Relaxed structures: P63/mmc Sc2O2S(0001) on P-3m1 La2O3(0001)

9 cells of Sc2O2S(0001) on 7 of La2O3(0001), with [2-1-10] along [5-4-10]; the film is strained by −1.9% and −1.9% in the plane and +1.5% along its normal. The learned potential PET-MAD placed the film on the substrate, for up to three pairs of terminations. DFT then relaxed up to 6 Å on each side of the interface, with the rest of the substrate held and the rest of the film rigid, and the same atoms of each slab alone.

The interface (42 La, 117 O, 27 S and 54 Sc atoms), relaxed in r2SCAN+rVV10:
240
Lattice="-1.9621 10.1951 0 -7.8482 -6.7967 0 0 0 50.4" pbc="T T F"
O -7.849 -4.535 7.22
O -5.888 -1.136 7.22
O -1.963 -1.136 7.22
O -7.849 2.262 7.22
O -3.925 2.262 7.22
O -5.887 5.66 7.22
O -1.963 5.66 7.22
La -7.851 -2.271 7.848
La -3.927 -2.271 7.848
La -5.889 1.127 7.848
La -1.965 1.127 7.848
La -7.851 4.525 7.848
La -3.927 4.525 7.848
La -1.965 7.924 7.848
O -7.846 -6.79 9.383
O -5.883 -3.392 9.383
O -7.846 0.007 9.383
O -3.921 0.007 9.383
O -5.883 3.405 9.383
O -1.959 3.405 9.383
O -3.921 6.803 9.383
La -7.851 -4.533 10.878
La -5.889 -1.135 10.878
La -1.965 -1.135 10.878
La -7.851 2.263 10.878
La -3.927 2.263 10.878
La -5.889 5.662 10.878
La -1.965 5.662 10.878
O -7.846 -2.265 11.551
O -3.922 -2.265 11.551
O -5.884 1.134 11.551
O -1.96 1.134 11.551
O -7.846 4.532 11.551
O -3.922 4.532 11.551
O -1.96 7.93 11.551
O -7.848 -4.531 13.317
O -5.886 -1.133 13.317
O -1.962 -1.133 13.317
O -7.848 2.266 13.317
O -3.924 2.266 13.317
O -5.886 5.664 13.317
O -1.962 5.664 13.317
La -7.848 -2.266 13.975
La -3.924 -2.266 13.975
La -5.886 1.133 13.975
La -1.962 1.133 13.975
La -7.848 4.531 13.975
La -3.924 4.531 13.975
La -1.962 7.929 13.975
O -5.886 -3.398 15.466
O -7.848 0 15.466
O -3.924 0 15.466
O 0 0 15.466
O -5.886 3.398 15.466
O -1.962 3.398 15.466
O -3.924 6.797 15.466
La -7.848 -4.531 16.956
La -5.886 -1.133 16.956
La -1.962 -1.133 16.956
La -7.848 2.266 16.956
La -3.924 2.266 16.956
La -5.886 5.664 16.956
La -1.962 5.664 16.956
O -7.848 -2.266 17.614
O -3.924 -2.266 17.614
O -5.886 1.133 17.614
O -1.962 1.133 17.614
O -7.848 4.531 17.614
O -3.924 4.531 17.614
O -1.962 7.929 17.614
O -1.968 -1.112 19.336
O -7.904 2.299 19.348
O -7.78 -4.555 19.448
O -5.954 -1.104 19.445
O -3.904 2.257 19.367
O -5.867 5.642 19.38
O -1.929 5.647 19.887
La -3.939 -2.26 20.032
La -1.94 1.126 20.023
La -5.927 1.213 20.048
La -4.025 4.462 20.12
La -1.993 8.037 20.077
La -7.757 -2.366 20.155
La -7.76 4.498 20.166
O -5.881 3.255 21.299
O -5.555 -3.285 21.526
O -1.879 2.96 21.626
O -4.127 7.118 21.591
O -0.199 -0.14 21.669
O -4.014 0.095 21.71
O -7.871 0.525 21.834
O -7.816 -2.169 22.839
La -2.022 5.742 22.763
O -3.962 4.603 22.884
La -3.803 2.323 23.011
O -7.822 4.554 23.008
La -7.882 -4.542 23.093
La -2.085 -1.096 23.054
La -5.923 -0.867 23.073
La -5.953 5.892 23.115
La -7.918 2.304 23.299
O -4.127 -2.025 23.966
O -1.876 1.089 23.986
O -5.764 1.486 23.976
O -2.474 7.633 23.993
O -2.271 -1.15 25.624
O -5.84 -0.473 25.62
O -3.413 2.414 25.593
O -7.575 -5.655 25.668
O -5.106 -3.722 25.704
O -8.427 -2.41 25.713
O -8.555 1.175 25.732
O -6.486 3.437 25.741
O -3.809 5.601 25.689
Sc -4.294 -1.761 26.026
Sc -1.846 0.815 26.012
Sc -5.312 1.715 25.995
Sc -2.9 7.528 25.974
Sc -2.567 4.11 26.417
Sc -7.029 -3.852 26.489
Sc -7.672 -0.556 26.472
Sc -5.7 5.171 26.534
Sc -8.321 3.037 26.574
S -3.791 0.3 27.952
S -1.205 2.548 28.082
S -1.823 6.002 28.093
S -5.06 7.129 28.095
S -2.455 9.367 28.092
S -6.37 -2.008 28.168
S -6.977 1.415 28.151
S -4.439 3.693 28.187
S -7.691 4.859 28.238
Sc -4.409 -1.581 29.882
Sc -7.683 -0.455 29.947
Sc -1.821 0.673 29.871
Sc -5.067 1.8 29.906
Sc -2.476 4.079 29.94
Sc -3.116 7.496 29.898
Sc -7.045 -3.843 29.974
Sc -8.353 2.941 29.963
Sc -5.716 5.224 29.967
O -2.462 -1.196 30.447
O -7.713 -5.739 30.467
O -5.073 -3.46 30.485
O -8.364 -2.337 30.469
O -5.719 -0.084 30.462
O -8.999 1.05 30.468
O -3.106 2.182 30.457
O -6.382 3.32 30.48
O -3.754 5.608 30.475
O -7.039 -3.848 32.116
O -4.423 -1.583 32.116
O -7.693 -0.45 32.116
O -1.807 0.683 32.116
O -5.077 1.816 32.116
O -8.347 2.948 32.116
O -2.461 4.081 32.116
O -5.731 5.214 32.116
O -3.115 7.48 32.116
Sc -7.692 -5.736 32.661
Sc -5.076 -3.47 32.661
Sc -8.346 -2.338 32.661
Sc -2.46 -1.205 32.661
Sc -5.73 -0.072 32.661
Sc -9 1.061 32.661
Sc -3.114 2.194 32.661
Sc -6.384 3.326 32.661
Sc -3.768 5.592 32.661
S -6.383 -1.96 34.469
S -3.767 0.305 34.469
S -7.037 1.438 34.469
S -1.151 2.571 34.469
S -4.421 3.704 34.469
S -7.691 4.836 34.469
S -1.805 5.969 34.469
S -5.075 7.102 34.469
S -2.459 9.367 34.469
Sc -7.692 -5.737 36.278
Sc -5.076 -3.472 36.278
Sc -8.347 -2.339 36.278
Sc -2.46 -1.206 36.278
Sc -5.73 -0.073 36.278
Sc -9.001 1.06 36.278
Sc -3.114 2.192 36.278
Sc -6.384 3.325 36.278
Sc -3.768 5.591 36.278
O -7.039 -3.849 36.823
O -4.423 -1.583 36.823
O -7.693 -0.45 36.823
O -1.807 0.682 36.823
O -5.077 1.815 36.823
O -8.347 2.948 36.823
O -2.461 4.081 36.823
O -5.731 5.214 36.823
O -3.115 7.479 36.823
O -7.696 -5.737 38.471
O -5.08 -3.472 38.471
O -8.35 -2.339 38.471
O -2.464 -1.206 38.471
O -5.734 -0.073 38.471
O -9.004 1.06 38.471
O -3.118 2.192 38.471
O -6.388 3.325 38.471
O -3.772 5.591 38.471
Sc -7.042 -3.85 39.007
Sc -4.426 -1.585 39.007
Sc -7.696 -0.452 39.007
Sc -1.81 0.681 39.007
Sc -5.08 1.813 39.007
Sc -8.35 2.946 39.007
Sc -2.464 4.079 39.007
Sc -5.734 5.212 39.007
Sc -3.118 7.477 39.007
S -6.388 -1.964 40.812
S -3.772 0.301 40.812
S -7.042 1.434 40.812
S -1.156 2.567 40.812
S -4.426 3.7 40.812
S -7.696 4.833 40.812
S -1.81 5.965 40.812
S -5.08 7.098 40.812
S -2.464 9.364 40.812
Sc -7.044 -3.85 42.608
Sc -4.428 -1.585 42.608
Sc -7.698 -0.452 42.608
Sc -1.812 0.681 42.608
Sc -5.082 1.814 42.608
Sc -8.352 2.947 42.608
Sc -2.466 4.079 42.608
Sc -5.736 5.212 42.608
Sc -3.119 7.478 42.608
O -7.696 -5.737 43.212
O -5.08 -3.472 43.212
O -8.35 -2.339 43.212
O -2.464 -1.206 43.212
O -5.734 -0.073 43.212
O -9.004 1.06 43.212
O -3.118 2.192 43.212
O -6.388 3.325 43.212
O -3.772 5.591 43.212

The strained slab of P63/mmc Sc2O2S(0001) alone (54 O, 27 S and 54 Sc atoms), relaxed in r2SCAN+rVV10:
135
Lattice="-1.9621 10.1951 0 -7.8482 -6.7967 0 0 0 30.72" pbc="T T F"
O -7.69 -5.725 6.621
O -5.073 -3.46 6.621
O -8.344 -2.327 6.621
O -2.457 -1.194 6.621
O -5.727 -0.062 6.621
O -8.997 1.071 6.621
O -3.112 2.204 6.621
O -6.382 3.337 6.621
O -3.765 5.602 6.621
Sc -7.037 -3.837 7.216
Sc -4.42 -1.571 7.216
Sc -7.69 -0.439 7.216
Sc -1.804 0.694 7.216
Sc -5.074 1.827 7.216
Sc -8.344 2.96 7.216
Sc -2.459 4.093 7.216
Sc -5.728 5.226 7.216
Sc -3.112 7.492 7.216
S -6.381 -1.949 9.014
S -3.765 0.316 9.014
S -7.035 1.449 9.014
S -1.149 2.582 9.014
S -4.419 3.715 9.014
S -7.689 4.847 9.014
S -1.803 5.98 9.014
S -5.073 7.113 9.014
S -2.457 9.378 9.014
Sc -7.035 -3.838 10.82
Sc -4.419 -1.573 10.82
Sc -7.689 -0.44 10.82
Sc -1.803 0.693 10.82
Sc -5.073 1.826 10.82
Sc -8.343 2.959 10.82
Sc -2.457 4.092 10.82
Sc -5.727 5.225 10.82
Sc -3.111 7.49 10.82
O -7.689 -5.726 11.359
O -5.073 -3.46 11.359
O -8.343 -2.327 11.359
O -2.457 -1.195 11.359
O -5.727 -0.062 11.36
O -8.997 1.071 11.359
O -3.111 2.204 11.359
O -6.381 3.336 11.359
O -3.765 5.602 11.359
O -7.035 -3.838 13.005
O -4.419 -1.572 13.005
O -7.689 -0.439 13.005
O -1.803 0.693 13.005
O -5.073 1.826 13.005
O -8.343 2.959 13.005
O -2.457 4.092 13.005
O -5.727 5.224 13.005
O -3.111 7.49 13.005
Sc -7.688 -5.726 13.55
Sc -5.072 -3.46 13.55
Sc -8.342 -2.327 13.55
Sc -2.456 -1.194 13.55
Sc -5.726 -0.062 13.55
Sc -8.996 1.071 13.55
Sc -3.11 2.204 13.55
Sc -6.38 3.337 13.55
Sc -3.764 5.602 13.55
S -6.379 -1.95 15.358
S -3.763 0.316 15.358
S -7.033 1.448 15.358
S -1.147 2.581 15.358
S -4.417 3.714 15.358
S -7.687 4.847 15.358
S -1.801 5.98 15.358
S -5.071 7.112 15.358
S -2.455 9.378 15.358
Sc -7.688 -5.727 17.167
Sc -5.072 -3.461 17.167
Sc -8.342 -2.328 17.167
Sc -2.456 -1.196 17.167
Sc -5.726 -0.063 17.167
Sc -8.996 1.07 17.167
Sc -3.11 2.203 17.167
Sc -6.38 3.336 17.167
Sc -3.764 5.601 17.167
O -7.035 -3.838 17.712
O -4.419 -1.573 17.712
O -7.689 -0.44 17.712
O -1.803 0.693 17.712
O -5.073 1.826 17.712
O -8.343 2.958 17.712
O -2.457 4.091 17.712
O -5.727 5.224 17.712
O -3.111 7.49 17.712
O -7.692 -5.727 19.36
O -5.076 -3.461 19.36
O -8.346 -2.328 19.36
O -2.46 -1.196 19.36
O -5.73 -0.063 19.36
O -9 1.07 19.36
O -3.114 2.203 19.36
O -6.384 3.336 19.36
O -3.768 5.601 19.36
Sc -7.038 -3.84 19.896
Sc -4.422 -1.575 19.896
Sc -7.692 -0.442 19.896
Sc -1.806 0.691 19.896
Sc -5.076 1.824 19.896
Sc -8.346 2.957 19.896
Sc -2.46 4.089 19.896
Sc -5.73 5.222 19.896
Sc -3.114 7.488 19.896
S -6.384 -1.954 21.7
S -3.768 0.312 21.7
S -7.038 1.445 21.7
S -1.152 2.578 21.7
S -4.422 3.71 21.7
S -7.692 4.843 21.7
S -1.806 5.976 21.7
S -5.076 7.109 21.7
S -2.46 9.374 21.7
Sc -7.04 -3.84 23.497
Sc -4.424 -1.574 23.497
Sc -7.694 -0.441 23.497
Sc -1.807 0.691 23.497
Sc -5.078 1.824 23.497
Sc -8.348 2.957 23.497
Sc -2.462 4.09 23.497
Sc -5.732 5.223 23.497
Sc -3.116 7.488 23.497
O -7.692 -5.727 24.101
O -5.076 -3.461 24.101
O -8.346 -2.328 24.101
O -2.46 -1.196 24.101
O -5.73 -0.063 24.101
O -9 1.07 24.101
O -3.114 2.203 24.101
O -6.384 3.336 24.101
O -3.768 5.601 24.101
